Relaxed structures: Rb2TeBr4I2

One point defect at a time was put into Rb2TeBr4I2: Te vacancy; I vacancy; Te-on-I antisite. The perfect cell has 36 atoms. Its lattice was held, and the atoms relaxed.

A neutral Te vacancy in Rb2TeBr4I2 (I4/m), 36-atom cell, relaxed in r2SCAN:
35
Lattice="7.789 7.789 0 -7.789 7.789 0 0 7.789 11.5976" pbc="T T T"
Br -2.454 8.977 0.041
Br -5.478 6.288 0.212
I 0.224 15.743 0.667
Br 5.942 9.596 1.109
Br -1.427 13.709 1.287
I -3.981 11.587 2.814
I 3.642 11.677 2.833
I 0.071 7.771 2.921
Rb -0.023 4.015 3.12
Rb -3.761 7.723 3.099
Rb 3.842 7.685 3.219
Rb -0.019 11.438 3.397
Br 5.841 9.756 5.583
Br 5.757 13.577 5.635
Br -5.852 9.686 5.704
Br -1.996 13.543 5.713
Br -2.017 9.696 5.759
Te -3.923 11.63 5.752
Te 3.876 11.625 5.752
Br -5.846 13.55 5.798
Br 1.905 13.526 5.838
Br 1.995 9.665 5.915
Rb 3.912 15.518 8.305
Rb 0.03 19.596 8.398
I -0.209 7.689 8.526
Rb 0.006 11.427 8.57
I -0.098 15.641 8.619
I -3.898 11.614 8.738
I 4.021 11.662 8.732
Rb -4.281 15.567 8.743
Br 2.541 14.564 11.502
Te 0.018 15.651 11.533
Br 1.711 10.097 11.556
Br -1.127 13.164 11.572
Br 1.063 18.161 11.575

A neutral Te vacancy in Rb2TeBr4I2 (I4/m), 36-atom cell, relaxed in PBEsol:
35
Lattice="7.6737 7.6737 0 -7.6737 7.6737 0 0 7.6737 11.3469" pbc="T T T"
Br -2.423 8.915 0.041
Br -5.43 6.148 0.164
I 0.175 15.505 0.626
Br 5.82 9.491 1.14
Br -1.494 13.5 1.252
I -3.904 11.421 2.704
I 3.599 11.523 2.717
I 0.056 7.648 2.894
Rb -3.703 7.607 3.017
Rb 0.004 3.964 3.056
Rb 3.76 7.568 3.172
Rb -0.011 11.276 3.302
Br -1.967 5.721 5.537
Br 5.781 9.59 5.463
Br -1.955 9.534 5.647
Te -3.852 11.458 5.628
Te 3.832 11.45 5.625
Br -1.936 13.362 5.607
Br 1.907 17.198 5.573
Br 1.875 13.344 5.717
Br -5.772 13.368 5.694
Br 1.951 9.506 5.788
Rb 3.863 15.283 8.143
I -0.169 7.601 8.281
Rb 0.043 19.324 8.272
Rb 0.018 11.292 8.382
I -0.098 15.42 8.386
I -3.836 11.434 8.581
I 3.96 11.477 8.574
Rb -4.182 15.333 8.555
Br 1.688 9.96 11.294
Br -1.206 12.972 11.321
Br 2.468 14.235 11.254
Te 0.007 15.406 11.284
Br 1.134 17.867 11.338

A neutral Te vacancy in Rb2TeBr4I2 (I4/m), 36-atom cell, relaxed in r2SCAN+rVV10:
35
Lattice="7.615 7.615 0 -7.615 7.615 0 0 7.615 11.4804" pbc="T T T"
Br 1.186 10.126 0
Br -2.385 8.922 0.067
Br -5.244 6.174 0.181
I 0.233 15.382 0.616
Br 5.709 9.341 0.947
Br -1.399 13.303 1.097
I -3.913 11.332 2.791
I 3.57 11.432 2.798
I 0.065 7.576 2.92
Rb -0.066 3.857 3.053
Rb -3.709 7.563 3.101
Rb 3.767 7.5 3.166
Rb -0.038 11.204 3.357
Br 5.73 9.475 5.525
Br -1.933 5.677 5.606
Br -1.941 9.447 5.716
Te -3.843 11.372 5.714
Te 3.792 11.367 5.704
Br -1.921 13.291 5.662
Br 1.852 17.053 5.656
Br -5.755 13.28 5.767
Br 1.841 13.276 5.773
Br 1.905 9.427 5.856
Rb 3.812 15.183 8.28
Rb 0.035 19.147 8.371
I -0.178 7.54 8.462
Rb 0.018 11.246 8.483
I -0.11 15.283 8.524
Rb -4.082 15.212 8.588
I -3.795 11.354 8.699
I 3.927 11.403 8.682
Br 2.474 14.079 11.402
Te 0.011 15.295 11.441
Br 1.651 9.977 11.477
Br -1.263 12.882 11.47

A neutral I vacancy in Rb2TeBr4I2 (I4/m), 36-atom cell, spin-polarized, relaxed in r2SCAN:
{"group": "I4", "cell": {"a": 11.015, "c": 23.195}, "sites": [["Br", "8c", 0.0493, 0.2578, 0.2486], ["Br", "8c", 0.0502, 0.758, 0.5076], ["Br", "8c", 0.0507, 0.2569, 0.7466], ["Br", "8c", 0.0513, 0.758, 0.9981], ["I", "2a", 0, 0, 0.1259], ["I", "2a", 0, 0, 0.3706], ["I", "2a", 0, 0, 0.8709], ["I", "4b", 0, 0.5, 0.1214], ["I", "4b", 0, 0.5, 0.3761], ["Rb", "8c", 0.2416, 0.7549, 0.1246], ["Rb", "8c", 0.2424, 0.7532, 0.3759], ["Te", "2a", 0, 0, 0.5092], ["Te", "2a", 0, 0, 0.9973], ["Te", "4b", 0, 0.5, 0.248]]}

A neutral I vacancy in Rb2TeBr4I2 (I4/m), 36-atom cell, spin-polarized, relaxed in PBEsol:
{"group": "I4", "cell": {"a": 10.852, "c": 22.694}, "sites": [["Br", "8c", 0.0444, 0.2542, 0.2489], ["Br", "8c", 0.0465, 0.2537, 0.7469], ["Br", "8c", 0.0489, 0.7553, 0.5074], ["Br", "8c", 0.0502, 0.7553, 0.9983], ["I", "2a", 0, 0, 0.1276], ["I", "2a", 0, 0, 0.3681], ["I", "2a", 0, 0, 0.8691], ["I", "4b", 0, 0.5, 0.1197], ["I", "4b", 0, 0.5, 0.3779], ["Rb", "8c", 0.2415, 0.7551, 0.1254], ["Rb", "8c", 0.2425, 0.7531, 0.3754], ["Te", "2a", 0, 0, 0.5082], ["Te", "2a", 0, 0, 0.9974], ["Te", "4b", 0, 0.5, 0.2481]]}

A neutral I vacancy in Rb2TeBr4I2 (I4/m), 36-atom cell, spin-polarized, relaxed in r2SCAN+rVV10:
{"group": "I4", "cell": {"a": 10.769, "c": 22.961}, "sites": [["Br", "8c", 0.0477, 0.2524, 0.2489], ["Br", "8c", 0.0478, 0.7525, 0.5064], ["Br", "8c", 0.0484, 0.2511, 0.7463], ["Br", "8c", 0.0504, 0.7528, 0.9986], ["I", "2a", 0, 0, 0.1269], ["I", "2a", 0, 0, 0.3707], ["I", "2a", 0, 0, 0.8703], ["I", "4b", 0, 0.5, 0.1209], ["I", "4b", 0, 0.5, 0.3772], ["Rb", "8c", 0.244, 0.7524, 0.3757], ["Rb", "8c", 0.2447, 0.7533, 0.1247], ["Te", "2a", 0, 0, 0.5096], ["Te", "2a", 0, 0, 0.998], ["Te", "4b", 0, 0.5, 0.2482]]}

A neutral Te-on-I antisite in Rb2TeBr4I2 (I4/m), 36-atom cell, spin-polarized, relaxed in r2SCAN:
{"group": "I4", "cell": {"a": 11.015, "c": 23.195}, "sites": [["Br", "8c", 0.0495, 0.7571, 0.5065], ["Br", "8c", 0.0498, 0.2581, 0.2489], ["Br", "8c", 0.051, 0.2573, 0.7466], ["Br", "8c", 0.0512, 0.758, 0.9982], ["I", "2a", 0, 0, 0.126], ["I", "2a", 0, 0, 0.3714], ["I", "2a", 0, 0, 0.871], ["I", "4b", 0, 0.5, 0.1219], ["I", "4b", 0, 0.5, 0.3766], ["Rb", "8c", 0.2421, 0.7543, 0.3755], ["Rb", "8c", 0.2424, 0.755, 0.1246], ["Te", "2a", 0, 0, 0.5076], ["Te", "2a", 0, 0, 0.631], ["Te", "2a", 0, 0, 0.9975], ["Te", "4b", 0, 0.5, 0.2485]]}

A neutral Te-on-I antisite in Rb2TeBr4I2 (I4/m), 36-atom cell, spin-polarized, relaxed in PBEsol:
{"group": "I4", "cell": {"a": 10.852, "c": 22.694}, "sites": [["Br", "8c", 0.0431, 0.2543, 0.2492], ["Br", "8c", 0.0436, 0.2532, 0.7439], ["Br", "8c", 0.0468, 0.7542, 0.5077], ["Br", "8c", 0.0497, 0.7552, 0.9978], ["I", "2a", 0, 0, 0.1271], ["I", "2a", 0, 0, 0.3728], ["I", "2a", 0, 0, 0.8687], ["I", "4b", 0, 0.5, 0.12], ["I", "4b", 0, 0.5, 0.3781], ["Rb", "8c", 0.2414, 0.7538, 0.3752], ["Rb", "8c", 0.2432, 0.7548, 0.1249], ["Te", "2a", 0, 0, 0.5102], ["Te", "2a", 0, 0, 0.6368], ["Te", "2a", 0, 0, 0.9971], ["Te", "4b", 0, 0.5, 0.2481]]}

A neutral Te-on-I antisite in Rb2TeBr4I2 (I4/m), 36-atom cell, spin-polarized, relaxed in r2SCAN+rVV10:
{"group": "I4", "cell": {"a": 10.769, "c": 22.961}, "sites": [["Br", "8c", 0.0487, 0.7519, 0.5046], ["Br", "8c", 0.0487, 0.253, 0.2494], ["Br", "8c", 0.0498, 0.252, 0.7469], ["Br", "8c", 0.05, 0.7527, 0.9988], ["I", "2a", 0, 0, 0.1272], ["I", "2a", 0, 0, 0.3704], ["I", "2a", 0, 0, 0.8706], ["I", "4b", 0, 0.5, 0.1215], ["I", "4b", 0, 0.5, 0.3778], ["Rb", "8c", 0.2442, 0.7532, 0.3755], ["Rb", "8c", 0.245, 0.7539, 0.1245], ["Te", "2a", 0, 0, 0.5072], ["Te", "2a", 0, 0, 0.631], ["Te", "2a", 0, 0, 0.9983], ["Te", "4b", 0, 0.5, 0.2489]]}
